Relaxed point defects in Sr2NI (R-3m)

Each is one defect in a periodic cell, named by the atoms that it adds and removes. Nearby atoms may have rearranged, and its site needn't be the most stable one. Unless it was free, the lattice is the bulk crystal's, which may come from another functional.

Na in place of one Sr atom (I12N12NaSr23, charge -1), relaxed in r2SCAN+rVV10:
48
Lattice="-7.9885 2.3061 -7.6963 -1.9971 -8.0713 -7.6963 -9.9857 1.153 7.6963" pbc="T T T"
I -9.995 -3.483 -11.529
Na -9.989 -5.759 -8.981
Sr -6.025 -5.75 -9.007
Sr -11.985 -2.336 -9.007
Sr -7.996 -2.341 -9.006
N -16.001 -4.61 -7.701
N -9.982 -1.153 -7.707
N -12.091 -4.548 -7.626
N -7.884 -4.55 -7.63
Sr -8.046 -6.887 -6.456
Sr -9.988 -3.519 -6.456
Sr -4.006 -6.914 -6.388
Sr -17.991 -3.465 -6.383
Sr -13.986 -3.45 -6.365
Sr -5.978 -3.448 -6.374
Sr -11.988 -0.001 -6.399
Sr -7.993 -0.011 -6.385
I -13.974 -5.768 -3.85
I -9.983 -5.762 -3.857
I -6.009 -5.767 -3.856
I -11.966 -2.303 -3.854
I -8.001 -2.317 -3.857
I -13.97 1.168 -3.855
I -15.981 -2.306 -3.833
I -3.998 -2.305 -3.844
I -9.965 1.168 -3.841
I -6.017 1.159 -3.834
Sr -11.988 -4.609 -1.313
Sr -7.992 -4.609 -1.301
Sr -2.013 -1.156 -1.314
Sr -13.97 -1.143 -1.311
Sr -9.953 -1.123 -1.311
Sr -6.024 -1.136 -1.311
Sr -15.977 2.304 -1.314
Sr -11.946 2.322 -1.308
N -13.957 -3.454 -0.008
N -10 -3.476 -0.004
N -5.994 -3.459 -0.008
N -15.963 0.024 -0.007
N -11.977 0.003 -0.008
N -3.998 0.006 -0.009
N -0.013 -0.007 -0.004
N -7.99 -0.121 0.071
Sr -9.932 1.188 1.243
Sr -11.966 -2.305 1.312
Sr -7.984 -2.312 1.33
Sr -13.972 1.17 1.31
I -9.989 -1.143 3.846

Na in place of one Sr atom (I12N12NaSr23, charge +1), loosely relaxed in r2SCAN+rVV10:
48
Lattice="-7.9885 2.3061 -7.6963 -1.9971 -8.0713 -7.6963 -9.9857 1.153 7.6963" pbc="T T T"
I -9.934 -3.366 -11.532
Na -10.233 -5.501 -9.283
Sr -5.811 -5.816 -9.059
Sr -7.948 -2.026 -9.071
Sr -11.992 -2.242 -9.043
N -15.964 -4.549 -7.701
N -9.925 -1.109 -7.701
N -12.07 -4.415 -7.637
Sr -17.95 -3.431 -6.361
Sr -13.981 -3.381 -6.374
Sr -10.145 -3.354 -6.381
Sr -11.948 0.038 -6.38
Sr -7.865 -7.07 -6.342
Sr -3.911 -6.848 -6.335
Sr -5.739 -3.266 -6.289
Sr -7.934 0.073 -6.325
I -13.889 -5.71 -3.863
I -9.913 -5.702 -3.915
I -5.958 -5.685 -3.898
I -9.964 1.221 -3.861
I -11.937 -2.233 -3.815
I -7.953 -2.243 -3.844
I -3.91 -2.193 -3.806
I -13.939 1.192 -3.827
I -5.976 1.235 -3.809
I -15.957 -2.306 -3.737
Sr -11.905 -4.545 -1.311
Sr -7.959 -4.543 -1.332
Sr -13.911 -1.076 -1.316
Sr -5.925 -1.086 -1.322
Sr -1.922 -1.086 -1.292
Sr -9.936 -1.045 -1.286
Sr -15.924 2.402 -1.312
Sr -11.937 2.411 -1.342
N -7.852 0.628 -0.481
N -11.948 -6.858 0.004
N -13.966 -3.392 0.015
N -9.952 -3.421 0.005
N -5.966 -3.393 -0.012
N -15.938 0.043 0.012
N -11.909 0.093 -0.013
N -3.941 0.076 0.008
N -7.915 -0.315 0.412
Sr -9.925 1.315 1.212
Sr -11.867 -2.207 1.327
Sr -13.911 1.273 1.326
Sr -7.951 -2.483 1.456
I -9.925 -1.031 3.821

Na in place of one Sr atom (I12N12NaSr23, charge +3), loosely relaxed in r2SCAN+rVV10:
48
Lattice="-7.9885 2.3061 -7.6963 -1.9971 -8.0713 -7.6963 -9.9857 1.153 7.6963" pbc="T T T"
I -9.915 -3.349 -11.523
Na -10.358 -5.458 -9.336
Sr -5.756 -5.86 -9.098
Sr -11.947 -2.243 -9.064
Sr -7.938 -1.964 -9.134
N -4.024 -4.556 -7.677
N -15.957 -4.54 -7.691
N -9.917 -1.148 -7.71
N -12.052 -4.45 -7.632
Sr -14.011 -3.395 -6.364
Sr -11.922 0.025 -6.363
Sr -3.886 -6.848 -6.323
Sr -17.96 -3.44 -6.346
Sr -10.167 -3.319 -6.322
Sr -7.926 0.063 -6.313
Sr -5.696 -3.234 -6.243
I -13.904 -5.699 -3.861
I -9.906 -5.714 -3.949
I -5.952 -5.662 -3.902
I -7.945 -2.256 -3.854
I -9.98 1.209 -3.866
I -11.976 -2.249 -3.819
I -3.838 -2.203 -3.821
I -13.961 1.131 -3.826
I -5.998 1.237 -3.751
I -15.963 -2.319 -3.741
Sr -7.98 -4.545 -1.357
Sr -5.78 -1.164 -1.423
Sr -11.981 2.391 -1.363
Sr -11.893 -4.555 -1.32
Sr -13.932 -1.09 -1.319
Sr -9.988 -1.084 -1.332
Sr -1.886 -1.086 -1.293
Sr -15.916 2.414 -1.326
N -7.873 0.756 -0.388
N -11.938 -6.865 -0.006
N -9.942 -3.395 -0.002
N -5.982 -3.325 -0.008
N -15.958 0.018 0.015
N -11.892 0.087 0.003
N -3.962 0.058 0.013
N -7.863 -0.246 0.339
Sr -11.867 -2.224 1.328
Sr -13.945 1.277 1.329
Sr -10.077 1.371 1.316
Sr -7.966 -2.518 1.451
Sr -5.779 0.949 1.483
I -9.894 -0.994 3.775

Na in place of one Sr atom (I12N12NaSr23, atomic moments summing to 0.6 μB), loosely relaxed in r2SCAN+rVV10:
48
Lattice="-7.9885 2.3061 -7.6963 -1.9971 -8.0713 -7.6963 -9.9857 1.153 7.6963" pbc="T T T"
I -9.932 -3.361 -11.546
Na -10.143 -5.481 -9.239
Sr -5.83 -5.793 -9.044
Sr -11.991 -2.243 -9.035
Sr -7.947 -2.05 -9.045
N -15.964 -4.557 -7.703
N -9.932 -1.082 -7.694
N -12.063 -4.412 -7.626
Sr -7.966 -7.003 -6.407
Sr -17.954 -3.43 -6.357
Sr -13.964 -3.39 -6.367
Sr -10.11 -3.335 -6.389
Sr -11.966 0.066 -6.385
Sr -3.928 -6.843 -6.347
Sr -5.759 -3.279 -6.314
Sr -7.938 0.08 -6.333
I -13.887 -5.709 -3.862
I -9.927 -5.695 -3.89
I -5.975 -5.686 -3.887
I -9.949 1.223 -3.863
I -11.931 -2.226 -3.81
I -7.948 -2.246 -3.837
I -3.925 -2.199 -3.806
I -13.938 1.215 -3.833
I -5.954 1.228 -3.836
I -15.947 -2.306 -3.742
Sr -7.954 -4.553 -1.321
Sr -11.912 -4.546 -1.301
Sr -13.896 -1.063 -1.314
Sr -5.983 -1.07 -1.307
Sr -1.945 -1.082 -1.287
Sr -9.891 -1.036 -1.282
Sr -15.92 2.393 -1.31
Sr -11.917 2.405 -1.331
N -7.908 0.632 -0.485
N -11.952 -6.867 0.011
N -9.961 -3.472 0.02
N -13.946 -3.384 0.006
N -5.95 -3.427 -0.004
N -15.928 0.062 0.005
N -11.896 0.09 -0.014
N -3.97 0.081 0.004
N -7.938 -0.405 0.379
Sr -9.877 1.306 1.199
Sr -11.856 -2.22 1.316
Sr -13.896 1.266 1.315
Sr -7.942 -2.491 1.455
I -9.924 -1.035 3.828

Na in place of one Sr atom (I12N12NaSr23, charge +2, atomic moments summing to 1 μB), loosely relaxed in r2SCAN+rVV10:
48
Lattice="-7.9885 2.3061 -7.6963 -1.9971 -8.0713 -7.6963 -9.9857 1.153 7.6963" pbc="T T T"
I -9.92 -3.36 -11.521
Na -10.301 -5.462 -9.301
Sr -5.769 -5.827 -9.08
Sr -7.943 -2.002 -9.087
Sr -11.976 -2.241 -9.042
N -15.962 -4.548 -7.702
N -9.918 -1.114 -7.695
N -12.048 -4.432 -7.637
Sr -17.953 -3.441 -6.357
Sr -13.976 -3.395 -6.377
Sr -10.142 -3.318 -6.355
Sr -11.945 0.045 -6.376
Sr -7.842 -7.028 -6.271
Sr -3.898 -6.845 -6.324
Sr -5.724 -3.257 -6.274
Sr -7.923 0.076 -6.321
I -13.888 -5.709 -3.856
I -9.918 -5.695 -3.923
I -5.95 -5.676 -3.891
I -7.95 -2.254 -3.861
I -9.958 1.215 -3.851
I -11.961 -2.241 -3.828
I -3.888 -2.197 -3.812
I -13.944 1.185 -3.843
I -5.971 1.24 -3.789
I -15.954 -2.31 -3.733
Sr -5.908 -1.131 -1.361
Sr -11.907 -4.555 -1.305
Sr -7.96 -4.554 -1.339
Sr -13.916 -1.077 -1.316
Sr -9.988 -1.115 -1.341
Sr -1.918 -1.09 -1.282
Sr -15.922 2.403 -1.314
Sr -11.948 2.399 -1.348
N -7.864 0.691 -0.445
N -11.952 -6.856 0.006
N -13.98 -3.397 0.013
N -9.947 -3.398 -0.002
N -5.958 -3.371 -0.005
N -15.939 0.031 0.01
N -11.874 0.083 -0.013
N -4.003 0.09 0.025
N -7.911 -0.328 0.349
Sr -11.873 -2.22 1.33
Sr -13.921 1.272 1.323
Sr -9.961 1.341 1.254
Sr -7.949 -2.526 1.443
I -9.908 -1.027 3.811
